Relaxed point defects in VZr2Al3 (P4/mmm)

Each is one defect in a periodic cell, named by the atoms that it adds and removes. Nearby atoms may have rearranged, and its site needn't be the most stable one. Unless it was free, the lattice is the bulk crystal's, which may come from another functional.

One Zr vacancy (Al30V10Zr19, net moment 1.4 μB), relaxed in r2SCAN:
59
Lattice="9.0667 3.0222 0 3.0222 -9.0667 0 -6.0445 -3.0222 -11.6553" pbc="T T T"
V 6.049 -9.05 -11.585
V -2.948 -8.935 -11.643
V 2.951 -8.934 -11.637
V 0.03 -6.06 -11.639
V 2.907 -3.166 -11.647
Al -1.395 -10.486 -10.118
Al 4.488 -7.42 -10.089
Al -4.487 -4.68 -10.123
Al 1.407 -1.571 -10.119
Al 4.515 -4.539 -9.977
Al -1.509 -1.503 -10.049
Al -1.463 -7.553 -9.858
Al 1.523 -7.501 -9.857
Al -1.521 -4.596 -9.909
Al 1.463 -4.544 -9.859
Zr 3.216 -9.05 -7.988
Zr 6.065 -6.228 -7.953
Zr -3.206 -3.043 -7.996
Zr 2.987 -2.838 -7.958
Zr 0.059 -9.109 -7.904
Zr 3.05 -6.012 -7.873
Zr 6.007 -3.059 -7.876
Zr -0.056 -2.979 -7.918
Zr -0.003 -6.042 -7.798
Al 4.521 -4.554 -5.854
Al 7.539 -4.64 -5.853
Al -1.574 -4.436 -5.854
Al 1.605 -7.632 -5.829
Al 4.557 -7.602 -5.812
Al 7.546 -7.595 -5.829
Al 1.539 -4.445 -5.842
Al -1.494 -1.498 -5.833
Al 1.497 -1.472 -5.811
Al 4.471 -1.451 -5.844
Zr 6.055 -3.034 -3.864
Zr 6.061 -6.098 -3.765
Zr 0.019 -6.037 -3.836
Zr 3.006 -3 -3.766
Zr 3.057 -9.07 -3.658
Zr 3.022 -6.047 -3.733
Zr 9.113 -6.035 -3.717
Zr -0.031 -3.01 -3.714
Zr 5.992 0.027 -3.741
Zr 3 -0.008 -3.601
Al 4.6 -4.517 -1.784
Al 7.558 -4.474 -1.79
Al 7.504 -1.557 -1.787
Al 1.487 -4.547 -1.654
Al 4.563 -1.606 -1.73
Al 4.58 -7.508 -1.55
Al 7.569 -7.522 -1.583
Al 10.582 -4.457 -1.585
Al 7.506 1.515 -1.557
Al 1.49 -1.608 -1.544
V 6.118 -5.825 -0.006
V 3.18 -3.155 -0.013
V 8.898 -2.961 -0.006
V 6.002 -0.175 -0.018
V 3.087 -0.09 0.001

One V vacancy (Al30V9Zr20, net moment 3.2 μB), relaxed in r2SCAN:
59
Lattice="9.0667 3.0222 0 3.0222 -9.0667 0 -6.0445 -3.0222 -11.6553" pbc="T T T"
V 2.931 -6.057 -11.65
V 2.902 -3.235 -11.653
Al -1.513 -10.653 -10.141
Al 4.61 -7.55 -10.138
Al -4.602 -4.543 -10.129
Al 1.514 -1.438 -10.144
Al 4.54 -4.528 -10.003
Al -1.513 -1.513 -10.034
Al -1.464 -7.48 -9.885
Al 1.439 -7.492 -9.893
Al -1.449 -4.598 -9.888
Al 1.454 -4.604 -9.887
Zr 3.059 -9.05 -7.997
Zr 6.062 -6.089 -7.988
Zr -3.062 -3.033 -7.993
Zr 3.002 -2.986 -7.983
Zr 3.016 0 -7.962
Zr 0.018 -9.101 -7.932
Zr 3.05 -6.039 -7.922
Zr -0.013 -2.982 -7.932
Zr 6.014 -3.034 -7.88
Zr 0.001 -6.043 -7.8
Al 1.556 -7.593 -5.815
Al 4.544 -7.573 -5.827
Al 7.552 -7.57 -5.829
Al 4.511 -4.573 -5.838
Al 7.563 -4.613 -5.827
Al -1.518 -4.454 -5.828
Al 1.534 -4.494 -5.818
Al -1.507 -1.497 -5.826
Al 1.5 -1.493 -5.828
Al 4.488 -1.474 -5.84
Zr 6.043 -3.024 -3.856
Zr 0.03 -6.033 -3.775
Zr 3.028 -9.066 -3.693
Zr 3.042 -6.08 -3.672
Zr 6.057 -6.085 -3.724
Zr 9.107 -6.034 -3.662
Zr -0.018 -2.977 -3.668
Zr 2.995 -3.027 -3.734
Zr 2.986 -0.017 -3.658
Zr 6.026 0.034 -3.723
Al 4.59 -4.463 -1.768
Al 7.494 -4.469 -1.767
Al 4.606 -1.574 -1.762
Al 7.509 -1.587 -1.77
Al 1.504 -4.538 -1.652
Al 7.557 -7.554 -1.621
Al 4.531 -7.629 -1.511
Al 10.646 -4.524 -1.526
Al 1.435 -1.517 -1.517
Al 7.557 1.586 -1.514
V 6.018 -5.939 0.001
V 8.863 -5.905 0.001
V 3.142 -5.832 -0.002
V 3.114 -3.009 -0.005
V 6.044 -3.022 0
V 3.226 -0.14 -0.001
V 6.07 -0.106 -0.001

One Al vacancy (Al29V10Zr20), relaxed in r2SCAN:
59
Lattice="9.0667 3.0222 0 3.0222 -9.0667 0 -6.0445 -3.0222 -11.6553" pbc="T T T"
V -2.858 -11.913 -11.438
V -2.877 -9.232 -11.449
V -0.181 -9.217 -11.44
V -3.195 -2.842 -11.437
Al 1.513 -7.546 -10.057
Al -1.506 -4.528 -10.078
Al 1.517 -4.545 -10.074
Al 1.521 -1.513 -10.059
Al 4.412 -7.563 -9.974
Al -1.541 -7.432 -10
Al 4.522 -4.545 -10.046
Al 4.538 -1.636 -10.01
Al -1.376 -1.489 -10.024
Zr -0.008 -9.075 -8.036
Zr 6.049 -6.041 -7.989
Zr -3.021 -3.014 -8.037
Zr 3.035 -0.007 -7.997
Zr 3.016 -9.076 -7.895
Zr 0.007 -6.048 -7.942
Zr 3.017 -6.027 -7.91
Zr -0.012 -3.041 -7.948
Zr 3.004 -3.02 -7.943
Zr 6.046 -3.009 -7.915
Al 4.571 -7.559 -5.881
Al 7.598 -7.554 -5.886
Al 1.443 -7.588 -5.848
Al -1.529 -4.508 -5.818
Al 1.484 -4.516 -5.823
Al 4.543 -4.504 -5.844
Al 7.571 -4.546 -5.845
Al -1.555 -1.535 -5.845
Al 1.535 -1.54 -5.845
Al 4.554 -1.49 -5.843
Zr 3.034 -9.072 -3.816
Zr 3.023 -6.055 -3.816
Zr 6.045 -6.047 -3.798
Zr 3.036 0.013 -3.79
Zr -0.01 -6.076 -3.692
Zr 9.062 -6.054 -3.667
Zr 0.019 -3.03 -3.678
Zr 3.021 -3.018 -3.675
Zr 6.018 -3.01 -3.691
Zr 6.049 0.03 -3.662
Al 4.53 -7.553 -1.713
Al 1.644 -7.564 -1.637
Al 7.436 -7.539 -1.591
Al 1.6 -4.672 -1.607
Al 4.521 -4.655 -1.622
Al 7.422 -4.621 -1.592
Al 7.561 -1.532 -1.636
Al 1.518 -1.384 -1.609
Al 4.44 -1.384 -1.575
Al 7.7 1.612 -1.588
V 9.088 -6.02 -0.067
V 9.058 -3.088 -0.057
V 3.009 -3.036 -0.069
V 5.991 -3.006 -0.053
V 6.092 0.05 -0.061
V 9.12 -0.037 -0.061
